Relaxed crystal structures

Ba2CoReO6 (Fm-3m), relaxed in r2SCAN:
{"group": "Fm-3m", "cell": {"a": 8.067}, "sites": [["Ba", "8c", 0.25, 0.25, 0.25], ["Co", "4a", 0, 0, 0], ["Re", "4b", 0.5, 0.5, 0.5], ["O", "24e", 0.2631, 0, 0]]}
